Relaxed structures: Pm-3m Ca3BiN(110) on Cmce BaB2Se6(001)

4 cells of Ca3BiN(110) on 3 of BaB2Se6(001), with [1-10] along [1-10]; the film is strained by +0.2% and −3.4% in the plane and +0.8% along its normal. The learned potential PET-MAD placed the film on the substrate, for up to three pairs of terminations. DFT then relaxed up to 6 Å on each side of the interface, with the rest of the substrate held and the rest of the film rigid, and the same atoms of each slab alone.

The interface (24 B, 12 Ba, 28 Bi, 84 Ca, 28 N and 72 Se atoms), relaxed in r2SCAN+rVV10:
248
Lattice="6.8294 0 0 0.6461 19.0756 0 0 0 57.6" pbc="T T F"
Se 4.136 3.942 6.85
Se 6.627 10.3 6.85
Se 2.29 16.659 6.85
Se 3.715 0.757 7.215
Se 0.425 3.172 7.21
Se 6.207 7.116 7.215
Se 2.917 9.531 7.21
Se 1.869 13.474 7.215
Se 5.408 15.889 7.21
B 3.567 2.515 8.219
B 5.671 3.95 8.217
B 6.059 8.874 8.219
B 1.333 10.308 8.217
B 1.722 15.233 8.219
B 3.825 16.667 8.217
Ba 6.807 0.021 8.584
Ba 2.469 6.38 8.584
Ba 4.961 12.739 8.584
Se 1.799 2.913 9.139
Se 5.94 5.74 9.142
Se 4.29 9.272 9.139
Se 1.602 12.099 9.142
Se 6.782 15.63 9.139
Se 4.094 18.457 9.142
Se 4.979 2.708 9.746
Se 0.642 9.066 9.746
Se 3.134 15.425 9.746
Se 2.931 5.715 11.976
Se 5.423 12.073 11.976
Se 1.085 18.432 11.976
Se 1.148 2.506 12.441
Se 6.569 6.204 12.441
Se 3.64 8.864 12.441
Se 2.232 12.562 12.441
Se 6.132 15.223 12.441
Se 4.723 18.921 12.441
B 1.059 0.723 13.415
Ba 4.661 3.179 13.415
B 1.433 5.636 13.415
B 3.551 7.081 13.415
Ba 0.323 9.538 13.415
B 3.925 11.995 13.415
B 6.043 13.44 13.415
Ba 2.815 15.896 13.415
B 6.416 18.353 13.415
Se 2.752 0.155 14.389
Se 1.344 3.853 14.389
Se 5.244 6.513 14.389
Se 3.836 10.211 14.389
Se 0.906 12.872 14.389
Se 6.327 16.57 14.389
Se 6.39 0.644 14.853
Se 2.053 7.002 14.853
Se 4.544 13.361 14.853
Se 4.221 3.823 17.126
Se 6.713 10.182 17.126
Se 2.376 16.54 17.126
Se 3.512 0.673 17.59
Se 0.583 3.334 17.59
Se 6.004 7.032 17.59
Se 3.075 9.693 17.59
Se 1.667 13.39 17.59
Se 5.567 16.051 17.59
Ba 0 0 18.564
B 3.602 2.457 18.564
B 5.72 3.902 18.564
Ba 2.492 6.359 18.564
B 6.093 8.815 18.564
B 1.382 10.26 18.564
Ba 4.984 12.717 18.564
B 1.756 15.174 18.564
B 3.874 16.619 18.564
Se 1.909 3.025 19.538
Se 5.809 5.685 19.538
Se 4.4 9.383 19.538
Se 1.471 12.044 19.538
Se 6.892 15.742 19.538
Se 3.963 18.402 19.538
Se 5.1 2.535 20.003
Se 0.762 8.894 20.003
Se 3.254 15.252 20.003
Se 5.192 12.032 22.503
Se 6.583 5.793 22.661
Se 1.231 18.532 22.671
Se 1.295 2.806 22.766
Se 6.135 15.253 22.872
Se 2.032 12.106 23.143
Ba 4.806 3.037 23.198
Ba 2.66 15.546 23.203
Ba 6.757 9.043 23.253
Se 3.447 8.416 23.715
B 1.286 1.043 23.831
B 5.859 13.539 23.82
B 0.813 4.582 23.896
B 3.822 11.863 24.054
Se 4.963 17.627 24.067
Se 2.748 5.274 24.232
B 6.939 18.157 24.409
Se 3.13 0.738 24.773
Se 0.609 12.669 24.998
Se 6.507 0.984 25.183
B 2.8 7.093 25.183
Se 4.079 10.197 25.206
Se 4.37 13.439 25.285
Se 6.53 4.207 25.583
Se 1.064 16.83 25.71
Se 0.968 7.644 25.873
Se 4.241 6.746 26.688
Ca 1.625 0.02 27.15
Ca 1.822 5.029 27.166
Ca 2.022 14.565 27.179
Ca 1.899 9.887 27.306
Ca 6.445 2.605 28.183
Ca 6.621 12.229 28.379
Ca 6.855 16.934 28.439
Ca 6.633 7.426 28.527
N 6.683 0.235 28.842
N 7.151 14.524 28.812
Bi 3.139 2.586 28.87
N 6.87 5.012 28.89
N 6.982 9.894 28.855
Bi 3.392 12.192 28.963
Bi 3.621 16.874 28.992
Bi 3.236 7.467 29.093
Ca 4.842 0.252 30.352
Ca 5.012 4.919 30.361
Ca 5.153 9.847 30.393
Ca 5.302 14.536 30.397
Ca 1.39 0.278 30.538
Ca 1.545 4.931 30.576
Ca 1.656 9.932 30.606
Ca 1.845 14.569 30.564
Ca 3.257 2.609 32.236
Ca 3.729 16.934 32.242
N 3.156 0.243 32.314
Bi 6.636 2.624 32.332
N 3.331 5.007 32.304
Ca 3.445 7.384 32.302
Bi 6.83 7.407 32.26
N 3.474 9.765 32.291
Ca 3.561 12.178 32.265
Bi 6.931 12.19 32.338
N 3.634 14.541 32.324
Bi 7.112 16.942 32.306
Ca 1.451 0.242 33.998
Ca 4.865 0.242 33.998
Ca 1.612 5.011 33.998
Ca 5.027 5.011 33.998
Ca 1.774 9.78 33.998
Ca 5.188 9.78 33.998
Ca 1.935 14.549 33.998
Ca 5.35 14.549 33.998
N 6.573 0.242 35.737
Bi 3.239 2.626 35.737
Ca 6.653 2.626 35.737
N 6.734 5.011 35.737
Bi 3.4 7.395 35.737
Ca 6.815 7.395 35.737
N 6.896 9.78 35.737
Bi 3.562 12.164 35.737
Ca 6.976 12.164 35.737
N 7.057 14.549 35.737
Bi 3.723 16.933 35.737
Ca 7.138 16.933 35.737
Ca 1.451 0.242 37.475
Ca 4.865 0.242 37.475
Ca 1.612 5.011 37.475
Ca 5.027 5.011 37.475
Ca 1.774 9.78 37.475
Ca 5.188 9.78 37.475
Ca 1.935 14.549 37.475
Ca 5.35 14.549 37.475
N 3.158 0.242 39.213
Ca 3.239 2.626 39.213
Bi 6.653 2.626 39.213
N 3.319 5.011 39.213
Ca 3.4 7.395 39.213
Bi 6.815 7.395 39.213
N 3.481 9.78 39.213
Ca 3.562 12.164 39.213
Bi 6.976 12.164 39.213
N 3.642 14.549 39.213
Ca 3.723 16.933 39.213
Bi 7.138 16.933 39.213
Ca 1.451 0.242 40.952
Ca 4.865 0.242 40.952
Ca 1.612 5.011 40.952
Ca 5.027 5.011 40.952
Ca 1.774 9.78 40.952
Ca 5.188 9.78 40.952
Ca 1.935 14.549 40.952
Ca 5.35 14.549 40.952
N 6.573 0.242 42.69
Bi 3.239 2.626 42.69
Ca 6.653 2.626 42.69
N 6.734 5.011 42.69
Bi 3.4 7.395 42.69
Ca 6.815 7.395 42.69
N 6.896 9.78 42.69
Bi 3.562 12.164 42.69
Ca 6.976 12.164 42.69
N 7.057 14.549 42.69
Bi 3.723 16.933 42.69
Ca 7.138 16.933 42.69
Ca 1.451 0.242 44.429
Ca 4.865 0.242 44.429
Ca 1.612 5.011 44.429
Ca 5.027 5.011 44.429
Ca 1.774 9.78 44.429
Ca 5.188 9.78 44.429
Ca 1.935 14.549 44.429
Ca 5.35 14.549 44.429
N 3.162 0.24 46.126
Ca 3.253 2.622 46.149
Bi 6.607 2.63 46.136
N 3.324 5.009 46.126
Ca 3.414 7.391 46.149
Bi 6.769 7.399 46.136
N 3.485 9.778 46.126
Ca 3.576 12.16 46.149
Bi 6.93 12.168 46.136
N 3.647 14.546 46.126
Ca 3.737 16.929 46.149
Bi 7.092 16.937 46.136
Ca 1.376 0.24 47.761
Ca 1.537 5.009 47.761
Ca 1.699 9.777 47.761
Ca 1.86 14.546 47.761
Ca 4.785 0.232 48.021
Ca 4.946 5.001 48.021
Ca 5.108 9.77 48.021
Ca 5.269 14.539 48.021
N 6.729 0.246 49.601
Bi 3.168 2.595 49.576
N 6.89 5.015 49.601
Bi 3.329 7.364 49.576
N 7.052 9.784 49.601
Bi 3.491 12.133 49.576
N 7.213 14.553 49.601
Bi 3.652 16.902 49.576
Ca 6.468 2.637 49.665
Ca 6.63 7.406 49.665
Ca 6.792 12.175 49.665
Ca 6.953 16.944 49.665
Ca 1.628 0.227 50.966
Ca 1.79 4.995 50.966
Ca 1.951 9.764 50.966
Ca 2.113 14.533 50.966

The strained slab of Pm-3m Ca3BiN(110) alone (28 Bi, 84 Ca and 28 N atoms), relaxed in r2SCAN+rVV10:
140
Lattice="6.8294 0 0 0.6461 19.0756 0 0 0 38.4" pbc="T T F"
Ca 1.809 4.738 7.449
Ca 1.971 9.506 7.449
Ca 2.132 14.275 7.449
Ca 2.293 19.045 7.449
Ca 6.473 2.38 8.747
Ca 6.634 7.149 8.746
Ca 6.795 11.917 8.746
Ca 6.957 16.686 8.747
Bi 3.159 2.338 8.83
N 6.902 4.761 8.804
Bi 3.32 7.107 8.83
N 7.063 9.53 8.804
Bi 3.482 11.876 8.83
N 7.224 14.299 8.804
Bi 3.643 16.645 8.83
N 7.386 19.068 8.805
Ca 4.936 4.747 10.394
Ca 5.098 9.516 10.394
Ca 5.259 14.285 10.393
Ca 5.421 19.054 10.392
Ca 1.53 4.757 10.644
Ca 1.691 9.526 10.644
Ca 1.852 14.294 10.644
Ca 2.014 19.064 10.645
Ca 3.241 2.368 12.264
Bi 6.599 2.378 12.25
N 3.314 4.754 12.261
Ca 3.402 7.137 12.264
Bi 6.76 7.147 12.25
N 3.476 9.523 12.261
Ca 3.564 11.906 12.264
Bi 6.922 11.915 12.25
N 3.637 14.292 12.261
Ca 3.725 16.675 12.264
Bi 7.083 16.684 12.25
N 3.798 19.061 12.261
Ca 1.602 4.757 13.986
Ca 5.017 4.757 13.986
Ca 1.764 9.526 13.986
Ca 5.178 9.526 13.986
Ca 1.925 14.295 13.986
Ca 5.34 14.295 13.986
Ca 2.087 19.064 13.986
Ca 5.502 19.064 13.986
Bi 3.229 2.373 15.724
Ca 6.644 2.373 15.724
N 6.724 4.757 15.724
Bi 3.39 7.142 15.724
Ca 6.805 7.142 15.724
N 6.886 9.526 15.724
Bi 3.552 11.911 15.724
Ca 6.967 11.911 15.724
N 7.047 14.295 15.724
Bi 3.713 16.68 15.724
Ca 7.128 16.68 15.724
N 7.209 19.064 15.724
Ca 1.602 4.757 17.462
Ca 5.017 4.757 17.462
Ca 1.764 9.526 17.462
Ca 5.178 9.526 17.462
Ca 1.925 14.295 17.462
Ca 5.34 14.295 17.462
Ca 2.087 19.064 17.462
Ca 5.502 19.064 17.462
Ca 3.229 2.373 19.201
Bi 6.644 2.373 19.201
N 3.31 4.757 19.201
Ca 3.39 7.142 19.201
Bi 6.805 7.142 19.201
N 3.471 9.526 19.201
Ca 3.552 11.911 19.201
Bi 6.967 11.911 19.201
N 3.633 14.295 19.201
Ca 3.713 16.68 19.201
Bi 7.128 16.68 19.201
N 3.794 19.064 19.201
Ca 1.602 4.757 20.939
Ca 5.017 4.757 20.939
Ca 1.764 9.526 20.939
Ca 5.178 9.526 20.939
Ca 1.925 14.295 20.939
Ca 5.34 14.295 20.939
Ca 2.087 19.064 20.939
Ca 5.502 19.064 20.939
Bi 3.229 2.373 22.678
Ca 6.644 2.373 22.678
N 6.724 4.757 22.678
Bi 3.39 7.142 22.678
Ca 6.805 7.142 22.678
N 6.886 9.526 22.678
Bi 3.552 11.911 22.678
Ca 6.967 11.911 22.678
N 7.047 14.295 22.678
Bi 3.713 16.68 22.678
Ca 7.128 16.68 22.678
N 7.209 19.064 22.678
Ca 1.602 4.757 24.416
Ca 5.017 4.757 24.416
Ca 1.764 9.526 24.416
Ca 5.178 9.526 24.416
Ca 1.925 14.295 24.416
Ca 5.34 14.295 24.416
Ca 2.087 19.064 24.416
Ca 5.502 19.064 24.416
Ca 3.243 2.369 26.137
Bi 6.597 2.377 26.123
N 3.314 4.755 26.113
Ca 3.404 7.138 26.137
Bi 6.759 7.146 26.123
N 3.475 9.524 26.113
Ca 3.566 11.907 26.137
Bi 6.92 11.915 26.123
N 3.637 14.293 26.113
Ca 3.727 16.676 26.137
Bi 7.082 16.684 26.123
N 3.798 19.062 26.113
Ca 1.528 4.755 27.748
Ca 1.689 9.524 27.748
Ca 1.851 14.293 27.748
Ca 2.012 19.062 27.748
Ca 4.937 4.747 28.009
Ca 5.098 9.516 28.009
Ca 5.26 14.285 28.009
Ca 5.421 19.054 28.009
Bi 3.158 2.342 29.563
N 6.88 4.762 29.588
Bi 3.32 7.111 29.563
N 7.042 9.53 29.588
Bi 3.481 11.88 29.563
N 7.204 14.299 29.588
Bi 3.643 16.649 29.563
N 7.365 19.068 29.588
Ca 6.459 2.384 29.652
Ca 6.62 7.152 29.652
Ca 6.782 11.921 29.652
Ca 6.943 16.69 29.652
Ca 1.78 4.742 30.953
Ca 1.941 9.511 30.953
Ca 2.103 14.28 30.953
Ca 2.264 19.049 30.953
